Relaxed structures from a DFT study of In on Ga's site at the threading screw (c-type) dislocation in GaN (P63mc)

They can include metastable forms and reference structures, such as a clean host or a free molecule. Learned potentials proposed many of the starting structures, and made any amorphous part.

The defect in the dipole's cell (Ga335InN336), relaxed in r2SCAN:
672
Lattice="17.5781 -19.2567 2.5678 20.6375 19.2567 -2.5087 0 0 10.3674" pbc="T T T"
N 15.383 13.293 -1.391
N 16.969 10.531 -1.339
N 23.312 10.567 -1.305
N 24.896 13.331 -1.293
N 20.139 10.553 -1.244
N 18.546 13.313 -1.189
N 21.721 13.326 -1.161
N 23.292 16.094 -0.991
Ga 13.75 8.694 -0.918
Ga 26.521 8.733 -0.89
N 20.115 16.084 -0.946
Ga 15.347 11.446 -0.8
Ga 15.344 5.947 -0.659
Ga 24.914 6 -0.678
Ga 16.942 8.7 -0.683
Ga 23.326 8.733 -0.668
Ga 24.925 11.479 -0.734
Ga 20.134 8.718 -0.598
Ga 18.536 11.459 -0.619
Ga 21.73 11.472 -0.598
Ga 16.934 14.207 -0.573
Ga 18.54 5.963 -0.509
Ga 21.729 5.981 -0.512
Ga 20.127 14.213 -0.459
Ga 23.321 14.223 -0.51
N 4.25 3.24 -0.251
Ga 16.951 3.212 -0.326
Ga 20.139 3.226 -0.276
Ga 23.315 3.25 -0.342
Ga 18.515 16.956 -0.237
Ga 21.703 16.965 -0.224
Ga 12.197 0.461 0.02
Ga 15.384 0.466 -0.008
Ga 18.564 0.47 0.006
Ga 21.729 0.484 0.017
Ga 24.854 0.52 -0.004
N 32.834 3.243 0.003
N 7.496 3.228 0.058
N 9.264 0.387 0.234
Ga 2.635 2.288 0.232
Ga 23.38 -2.264 0.387
Ga 5.829 2.286 0.353
Ga 34.469 2.27 0.383
N 28.237 -3.187 0.484
Ga 13.825 -2.283 0.481
N 9.053 5.947 0.502
N 31.232 5.97 0.472
Ga 26.562 -2.237 0.622
Ga 31.286 2.264 0.641
N 29.591 3.209 0.638
N 10.62 8.7 0.695
N 29.656 8.733 0.733
Ga 24.978 -5.019 0.786
N 8.948 -3.145 0.774
N 10.74 3.212 0.807
Ga 32.88 5.032 0.848
N 7.43 -5.923 0.917
Ga 12.244 -5.022 0.906
Ga 10.634 -2.243 0.936
Ga 9.051 2.383 0.872
Ga 7.394 5.03 0.872
N 28.065 5.967 0.927
N 12.222 5.942 0.971
N 13.793 8.694 1.038
Ga 10.651 -7.768 1.139
Ga 26.565 -7.791 1.082
N 31.374 -3.179 1.145
Ga 8.986 7.776 1.149
N 26.485 8.734 1.066
Ga 28.145 -5.014 1.187
N 15.392 11.437 1.153
N 24.899 11.498 1.222
N 5.813 -3.163 1.314
N 26.493 3.182 1.338
Ga 29.715 5.023 1.306
N 15.372 5.918 1.298
N 24.9 5.96 1.277
N 16.965 8.685 1.27
N 23.312 8.724 1.286
N 18.553 11.465 1.335
Ga 29.738 -7.797 1.444
Ga 9.063 -4.983 1.361
N 13.8 3.135 1.438
Ga 10.583 5.021 1.39
N 18.551 5.932 1.446
N 21.728 5.95 1.443
N 20.137 8.708 1.355
N 21.725 11.482 1.356
N 16.977 14.226 1.381
N 23.308 14.253 1.445
Ga 7.478 -7.768 1.496
N 34.518 -3.172 1.518
Ga 12.163 7.783 1.536
Ga 28.116 7.805 1.542
N 20.138 14.237 1.494
Ga 29.726 -2.231 1.569
N 16.972 3.165 1.631
N 23.33 3.186 1.615
Ga 13.757 10.532 1.646
Ga 31.327 -5.05 1.681
N 7.163 -0.371 1.662
N 20.152 3.179 1.68
Ga 26.523 10.568 1.713
N 18.548 16.994 1.716
N 21.713 17.002 1.73
Ga 5.876 -5.03 1.783
N 4.165 -0.391 1.806
N 28.23 0.368 1.758
Ga 26.528 5.064 1.815
Ga 15.347 7.78 1.839
Ga 24.929 7.815 1.846
Ga 15.372 13.251 1.839
Ga 7.396 -2.253 1.887
N 1.024 -0.41 1.855
N 32.881 -0.381 1.881
N 36.07 -0.413 1.927
N 15.413 0.394 1.948
Ga 28.132 2.313 1.852
Ga 13.751 5.025 1.868
Ga 16.952 10.524 1.891
Ga 23.333 10.562 1.925
Ga 24.929 13.32 1.935
N 12.251 0.289 1.975
N 18.587 0.418 1.962
N 21.772 0.426 1.974
N 24.972 0.417 1.96
Ga 18.545 7.789 1.996
Ga 21.737 7.807 2
Ga 20.14 10.548 1.987
Ga 18.542 13.287 2.041
N 29.511 -0.277 2.057
Ga 12.229 2.218 2.053
Ga 16.949 5.04 2.097
Ga 23.336 5.063 2.084
Ga 21.733 13.303 2.068
Ga 4.248 -2.279 2.187
Ga 32.902 -2.298 2.152
N 2.62 2.351 2.188
Ga 20.144 5.052 2.163
Ga 23.322 16.058 2.236
N 15.406 -16.024 2.306
N 18.614 -16.021 2.251
N 17.017 -2.337 2.278
N 20.209 -2.326 2.263
N 23.413 -2.321 2.346
Ga 8.805 0.342 2.308
Ga 15.38 2.287 2.317
Ga 24.938 2.318 2.285
N 34.447 2.341 2.345
N 5.805 2.379 2.302
Ga 20.127 16.042 2.282
N 13.837 -2.362 2.433
Ga 18.563 2.3 2.398
Ga 21.75 2.31 2.398
N 17.005 -13.287 2.502
N 20.214 -13.284 2.51
N 18.614 -5.071 2.485
N 21.813 -5.063 2.535
N 18.61 -10.548 2.605
N 17.012 -7.811 2.629
N 20.214 -7.807 2.616
N 15.419 -5.08 2.583
N 26.647 -2.338 2.601
Ga 2.602 0.462 2.59
Ga 5.717 0.473 2.584
N 31.237 2.428 2.633
N 13.798 -13.281 2.652
N 23.426 -13.291 2.691
N 15.406 -10.548 2.682
N 21.816 -10.546 2.684
N 25.011 -5.051 2.742
Ga 17.005 -0.454 2.7
Ga 20.181 -0.445 2.704
Ga 23.368 -0.431 2.735
Ga 34.484 0.441 2.696
Ga 31.363 0.548 2.683
Ga 37.657 0.453 2.67
Ga 17.021 -16.973 2.802
N 13.813 -7.814 2.793
N 23.414 -7.801 2.756
Ga 13.845 -0.46 2.752
Ga 26.571 -0.427 2.764
N 8.965 2.269 2.828
N 7.422 5.058 2.826
N 32.85 5.083 2.805
N 25.016 -10.554 2.916
N 12.2 -10.535 2.907
N 12.232 -5.09 2.859
N 10.679 -2.422 2.896
N 26.602 -7.803 3.037
Ga 18.616 -3.201 2.978
Ga 21.803 -3.19 3.016
Ga 4.202 3.212 2.975
Ga 15.421 -14.224 3.124
Ga 18.609 -14.22 3.059
Ga 21.794 -14.221 3.146
N 10.61 -7.77 3.096
N 28.203 -5.066 3.147
Ga 15.444 -3.21 3.066
Ga 10.717 -0.535 3.106
N 9.032 7.764 3.107
Ga 17.017 -11.47 3.236
Ga 20.203 -11.466 3.239
Ga 17.028 -5.96 3.203
Ga 20.209 -5.952 3.182
Ga 25.002 -3.168 3.192
Ga 32.878 3.202 3.224
Ga 15.432 -8.718 3.34
Ga 18.615 -8.712 3.256
Ga 21.798 -8.708 3.323
Ga 23.391 -5.943 3.312
N 9.01 -4.99 3.322
Ga 7.378 3.178 3.271
N 29.634 5.04 3.267
Ga 13.831 -11.464 3.386
Ga 23.384 -11.47 3.402
N 29.786 -7.803 3.402
Ga 13.854 -5.973 3.382
Ga 12.302 -3.24 3.363
N 10.628 4.969 3.352
Ga 24.974 -8.715 3.538
N 7.433 -7.753 3.453
N 29.931 -2.48 3.496
N 12.205 7.75 3.494
N 28.068 7.799 3.498
Ga 12.239 -8.703 3.568
Ga 26.557 -5.956 3.607
N 31.418 -5.094 3.629
N 13.793 10.524 3.601
Ga 10.651 -11.464 3.678
Ga 10.655 -5.933 3.724
N 5.844 -4.979 3.741
Ga 28.189 -3.239 3.719
Ga 8.979 5.923 3.726
Ga 31.292 5.949 3.696
N 26.488 10.567 3.669
N 7.429 -2.172 3.846
N 27.953 2.27 3.798
N 13.797 4.984 3.825
N 26.46 5.051 3.768
N 15.378 7.761 3.794
N 24.895 7.807 3.8
N 16.969 10.531 3.844
N 15.384 13.295 3.79
Ga 9.064 -8.693 3.899
Ga 28.15 -8.718 3.869
Ga 29.632 3.22 3.877
N 18.555 7.778 3.949
Ga 10.573 8.695 3.922
N 20.139 10.553 3.94
N 23.313 10.565 3.879
N 24.896 13.33 3.891
Ga 29.75 -5.973 4.034
Ga 9.079 -3.165 3.979
N 12.243 2.175 3.998
Ga 10.566 3.136 4
N 23.304 5.041 4.036
N 21.725 7.796 3.953
Ga 29.703 8.722 3.96
N 18.546 13.314 3.995
N 21.721 13.325 4.023
Ga 7.478 -5.929 4.144
N 32.991 -2.266 4.099
N 4.254 -2.233 4.143
N 16.968 5.01 4.051
N 20.14 5.027 4.116
Ga 29.736 -0.696 4.154
N 24.872 2.285 4.235
Ga 12.154 5.929 4.198
Ga 28.107 5.976 4.156
N 20.116 16.085 4.238
N 23.292 16.094 4.193
N 15.384 2.246 4.271
Ga 13.751 8.695 4.266
Ga 26.521 8.731 4.294
Ga 31.402 -3.313 4.394
N 18.559 2.264 4.352
N 21.727 2.276 4.351
Ga 15.349 11.448 4.382
Ga 5.896 -3.175 4.539
N 2.644 0.501 4.542
N 5.848 0.535 4.516
Ga 15.344 5.947 4.525
Ga 24.919 5.993 4.505
Ga 16.942 8.7 4.5
Ga 23.328 8.731 4.515
Ga 24.925 11.478 4.45
N 31.315 0.416 4.635
N 34.495 0.483 4.649
N 37.673 0.492 4.623
Ga 26.5 3.264 4.567
Ga 20.135 8.718 4.586
Ga 18.536 11.46 4.565
Ga 21.731 11.472 4.586
Ga 16.933 14.209 4.611
Ga 34.523 -3.229 4.748
N 13.777 -0.509 4.708
N 16.978 -0.491 4.655
N 20.158 -0.483 4.658
N 23.314 -0.478 4.687
N 26.4 -0.479 4.722
Ga 13.743 3.198 4.66
Ga 18.541 5.962 4.675
Ga 21.731 5.98 4.672
Ga 20.127 14.213 4.724
Ga 23.321 14.223 4.674
N 17.007 -16.917 4.76
Ga 23.322 3.246 4.842
N 18.601 -3.227 4.933
Ga 7.506 -0.404 4.901
Ga 28.004 0.519 4.923
N 4.248 3.239 4.933
Ga 16.953 3.212 4.857
Ga 20.142 3.225 4.908
Ga 18.517 16.958 4.946
N 18.605 -14.175 5.013
N 15.394 -3.232 5.022
N 21.807 -3.223 4.973
Ga 4.257 -0.449 5.039
Ga 21.704 16.965 4.96
N 15.406 -14.18 5.08
N 21.802 -14.168 5.1
N 20.214 -5.964 5.137
Ga 1.056 -0.461 5.083
Ga 32.892 -0.503 5.084
N 10.465 -0.406 5.087
N 17.007 -11.442 5.19
N 20.209 -11.438 5.192
N 18.611 -8.703 5.209
N 17.007 -5.967 5.157
N 25.018 -3.219 5.154
Ga 36.086 -0.475 5.151
Ga 12.198 0.461 5.203
Ga 15.384 0.466 5.176
Ga 18.567 0.47 5.19
Ga 21.737 0.484 5.201
Ga 24.878 0.517 5.182
N 7.495 3.227 5.242
N 32.811 3.214 5.185
N 13.806 -11.44 5.341
N 15.406 -8.703 5.294
N 21.816 -8.705 5.277
N 13.797 -5.962 5.339
N 23.42 -5.965 5.269
N 12.168 -3.205 5.326
N 23.411 -11.451 5.356
N 9.263 0.387 5.417
Ga 2.632 2.288 5.415
Ga 15.418 -16.06 5.532
Ga 18.602 -16.05 5.479
N 12.2 -8.7 5.524
N 25.015 -8.721 5.495
Ga 17.008 -2.284 5.507
Ga 20.196 -2.279 5.491
Ga 5.827 2.285 5.536
N 10.608 -11.459 5.635
N 26.618 -5.964 5.565
Ga 23.383 -2.265 5.57
Ga 34.458 2.262 5.57
Ga 17.013 -13.302 5.731
Ga 20.195 -13.296 5.739
N 10.591 -5.933 5.684
Ga 18.612 -5.035 5.715
N 28.244 -3.181 5.673
Ga 13.826 -2.283 5.665
N 9.052 5.945 5.685
N 31.229 5.967 5.655
Ga 18.608 -10.544 5.835
N 28.199 -8.731 5.826
Ga 20.205 -7.788 5.846
Ga 15.427 -5.038 5.813
Ga 21.798 -5.03 5.764
Ga 26.562 -2.242 5.808
Ga 31.253 2.244 5.825
N 29.579 3.213 5.821
Ga 13.834 -13.299 5.879
Ga 23.377 -13.304 5.917
Ga 15.425 -10.545 5.912
Ga 21.793 -10.544 5.913
N 9.02 -8.697 5.855
Ga 17.02 -7.791 5.86
N 10.619 8.696 5.878
N 29.656 8.732 5.916
Ga 13.834 -7.79 6.024
Ga 23.39 -7.788 5.985
N 29.795 -5.958 5.99
Ga 24.979 -5.021 5.97
N 8.948 -3.145 5.958
N 10.739 3.211 5.991
Ga 32.87 5.019 6.031
Ga 24.978 -10.558 6.144
Ga 12.239 -10.543 6.135
N 7.43 -5.924 6.101
Ga 12.244 -5.022 6.09
Ga 10.634 -2.243 6.12
Ga 9.05 2.383 6.055
Ga 7.393 5.029 6.056
N 28.065 5.967 6.11
N 12.222 5.94 6.155
N 13.793 8.69 6.222
N 26.485 8.733 6.249
Ga 10.651 -7.769 6.323
Ga 26.566 -7.79 6.264
N 31.396 -3.174 6.318
Ga 8.984 7.773 6.333
N 15.397 11.425 6.335
Ga 28.148 -5.014 6.371
N 24.899 11.498 6.405
Ga 9.063 -4.983 6.545
N 5.813 -3.163 6.498
N 26.492 3.179 6.522
Ga 29.713 5.022 6.493
N 15.372 5.917 6.482
N 24.901 5.959 6.459
N 16.966 8.681 6.454
N 20.138 8.707 6.539
N 23.312 8.724 6.469
N 18.554 11.464 6.518
N 21.725 11.481 6.539
Ga 29.741 -7.795 6.629
N 13.8 3.135 6.621
Ga 10.582 5.02 6.574
N 18.552 5.931 6.63
N 21.729 5.949 6.626
N 16.977 14.225 6.566
N 23.309 14.253 6.628
Ga 7.478 -7.769 6.679
N 34.519 -3.167 6.707
Ga 29.739 -2.22 6.71
Ga 12.163 7.781 6.719
Ga 28.115 7.805 6.725
N 20.139 14.237 6.677
N 7.162 -0.371 6.846
N 16.972 3.164 6.815
N 23.331 3.185 6.799
Ga 13.758 10.528 6.829
Ga 31.332 -5.039 6.866
N 28.265 0.355 6.911
N 20.153 3.179 6.864
Ga 26.523 10.568 6.897
N 18.548 16.994 6.899
N 21.714 17.002 6.914
Ga 5.876 -5.03 6.966
N 1.023 -0.409 7.038
N 4.164 -0.391 6.989
Ga 28.129 2.297 7.012
Ga 26.528 5.061 6.995
Ga 15.348 7.778 7.022
Ga 24.929 7.814 7.029
Ga 15.382 13.235 7.024
Ga 7.396 -2.253 7.071
N 32.869 -0.367 7.061
N 36.067 -0.41 7.108
N 15.414 0.393 7.132
N 18.588 0.418 7.145
N 24.98 0.414 7.145
Ga 13.751 5.024 7.051
Ga 16.956 10.518 7.075
Ga 23.333 10.562 7.109
Ga 24.929 13.319 7.119
N 29.566 -0.284 7.181
N 12.251 0.288 7.159
N 21.774 0.425 7.158
Ga 12.229 2.217 7.237
Ga 18.546 7.787 7.18
Ga 21.738 7.806 7.184
Ga 20.14 10.547 7.171
Ga 18.544 13.287 7.224
Ga 32.9 -2.289 7.336
Ga 16.95 5.039 7.281
Ga 20.145 5.05 7.346
Ga 23.336 5.062 7.267
Ga 21.734 13.303 7.252
N 18.61 -16.023 7.434
Ga 4.249 -2.279 7.371
N 20.209 -2.326 7.447
N 2.619 2.351 7.371
Ga 23.323 16.057 7.42
N 15.397 -16.029 7.49
N 17.017 -2.337 7.462
N 23.412 -2.323 7.529
Ga 8.805 0.342 7.492
Ga 15.38 2.286 7.501
Ga 24.94 2.315 7.467
N 34.441 2.346 7.53
N 5.805 2.379 7.486
Ga 20.128 16.041 7.465
N 13.837 -2.362 7.616
Ga 18.563 2.299 7.581
Ga 21.75 2.309 7.581
N 17.001 -13.289 7.685
N 20.212 -13.285 7.693
N 18.613 -5.071 7.668
N 21.811 -5.064 7.718
N 13.79 -13.291 7.836
N 18.608 -10.549 7.789
N 17.011 -7.813 7.813
N 20.212 -7.807 7.8
N 15.419 -5.08 7.767
N 26.644 -2.347 7.788
Ga 2.601 0.462 7.773
Ga 5.717 0.473 7.767
N 31.222 2.445 7.811
N 23.424 -13.293 7.874
N 15.403 -10.552 7.866
N 21.815 -10.548 7.867
N 23.412 -7.804 7.94
N 25.007 -5.055 7.926
Ga 13.845 -0.46 7.936
Ga 17.005 -0.454 7.884
Ga 20.182 -0.445 7.887
Ga 23.371 -0.433 7.916
Ga 26.585 -0.432 7.94
Ga 34.482 0.445 7.876
Ga 37.656 0.454 7.852
Ga 31.358 0.563 7.881
Ga 17.015 -16.974 7.986
N 13.812 -7.815 7.977
N 12.232 -5.091 8.042
N 8.964 2.268 8.011
N 7.422 5.058 8.009
N 32.848 5.086 7.986
N 25.014 -10.559 8.099
N 12.2 -10.537 8.091
N 10.679 -2.422 8.08
Ga 18.607 -14.222 8.243
N 26.596 -7.816 8.219
Ga 15.444 -3.211 8.25
Ga 18.616 -3.202 8.162
Ga 21.802 -3.191 8.2
Ga 4.202 3.211 8.159
Ga 15.417 -14.227 8.308
Ga 21.792 -14.222 8.33
N 10.61 -7.77 8.28
N 28.186 -5.106 8.326
Ga 10.717 -0.536 8.289
N 9.031 7.763 8.291
Ga 17.016 -11.472 8.42
Ga 20.201 -11.467 8.423
Ga 18.613 -8.713 8.439
Ga 17.028 -5.961 8.387
Ga 20.208 -5.953 8.366
Ga 24.997 -3.171 8.377
Ga 32.871 3.205 8.41
Ga 15.43 -8.72 8.524
Ga 21.796 -8.709 8.507
Ga 23.387 -5.946 8.496
N 9.01 -4.991 8.505
Ga 12.302 -3.24 8.547
Ga 7.377 3.177 8.454
N 10.627 4.968 8.536
N 29.631 5.044 8.454
Ga 13.827 -11.47 8.569
Ga 23.382 -11.473 8.586
N 7.433 -7.753 8.637
N 29.786 -7.813 8.585
Ga 13.853 -5.974 8.566
N 29.925 -2.632 8.6
Ga 24.969 -8.722 8.722
N 12.204 7.749 8.678
N 28.068 7.803 8.682
Ga 12.239 -8.704 8.752
Ga 26.544 -5.974 8.792
N 31.431 -5.127 8.814
N 13.792 10.524 8.785
Ga 10.651 -11.466 8.862
Ga 10.655 -5.933 8.908
N 5.845 -4.98 8.925
Ga 28.174 -3.284 8.885
N 26.454 5.063 8.95
Ga 8.979 5.922 8.91
Ga 31.291 5.95 8.881
N 26.488 10.568 8.853
N 7.429 -2.172 9.03
N 27.931 2.294 8.968
N 13.796 4.984 9.009
N 15.378 7.761 8.978
N 24.893 7.812 8.983
Ga 9.064 -8.694 9.082
Ga 28.148 -8.723 9.052
Ga 29.625 3.223 9.062
N 18.554 7.778 9.133
N 21.724 7.798 9.137
Ga 10.572 8.694 9.106
Ga 29.703 8.723 9.143
Ga 29.749 -5.984 9.213
Ga 9.08 -3.165 9.162
N 12.242 2.175 9.182
Ga 10.565 3.135 9.183
N 16.967 5.011 9.235
N 23.302 5.044 9.22
Ga 7.478 -5.929 9.328
N 32.975 -2.261 9.29
N 4.255 -2.233 9.326
N 20.139 5.028 9.299
Ga 28.105 5.981 9.339
N 24.864 2.29 9.419
Ga 12.154 5.928 9.382
In 29.735 -0.754 9.496
N 15.383 2.246 9.455
N 18.557 2.264 9.535
N 21.723 2.276 9.534
Ga 31.402 -3.351 9.574
Ga 5.896 -3.176 9.723
N 2.649 0.502 9.725
N 5.85 0.535 9.7
Ga 26.482 3.286 9.749
N 16.976 -0.491 9.838
N 20.154 -0.483 9.841
N 34.531 0.49 9.829
N 37.685 0.494 9.806
Ga 13.742 3.198 9.844
N 17.005 -16.916 9.943
Ga 34.52 -3.228 9.928
N 13.777 -0.509 9.892
N 23.301 -0.48 9.868
N 26.377 -0.47 9.899
N 31.437 0.54 9.854
N 18.6 -3.227 10.117
Ga 7.507 -0.404 10.085
Ga 27.912 0.62 10.129
N 18.604 -14.174 10.197
N 15.394 -3.232 10.206
N 21.805 -3.223 10.157
Ga 4.26 -0.45 10.223
N 15.405 -14.179 10.263
N 21.801 -14.168 10.283
N 17.007 -5.967 10.341
N 20.213 -5.964 10.321
N 25.017 -3.216 10.338
Ga 1.064 -0.461 10.267
Ga 32.939 -0.486 10.282
Ga 36.105 -0.475 10.336
N 10.465 -0.406 10.27
N 17.007 -11.442 10.373
N 20.209 -11.438 10.376
N 18.611 -8.703 10.393
N 23.41 -11.452 10.54
N 13.805 -11.439 10.524
N 15.406 -8.703 10.478
N 21.815 -8.705 10.461
N 13.797 -5.962 10.522
N 23.419 -5.964 10.453
N 12.168 -3.205 10.51
Ga 15.416 -16.058 10.716
Ga 18.602 -16.05 10.662
N 12.2 -8.699 10.708
N 25.014 -8.723 10.679
Ga 17.008 -2.284 10.691
Ga 20.194 -2.279 10.674
N 10.608 -11.459 10.819
N 26.613 -5.967 10.752
Ga 17.012 -13.302 10.914
Ga 20.194 -13.296 10.922
N 10.591 -5.933 10.868
Ga 18.611 -5.035 10.898
Ga 21.798 -5.03 10.948
Ga 18.608 -10.544 11.019
N 9.021 -8.696 11.039
N 28.197 -8.733 11.01
Ga 17.019 -7.791 11.043
Ga 20.205 -7.788 11.03
Ga 15.427 -5.038 10.997
Ga 13.833 -13.298 11.062
Ga 23.377 -13.304 11.101
Ga 15.425 -10.545 11.096
Ga 21.793 -10.544 11.096
Ga 13.834 -7.79 11.207
Ga 23.39 -7.788 11.168
N 29.789 -5.962 11.171
Ga 24.977 -10.558 11.328
Ga 12.239 -10.542 11.318
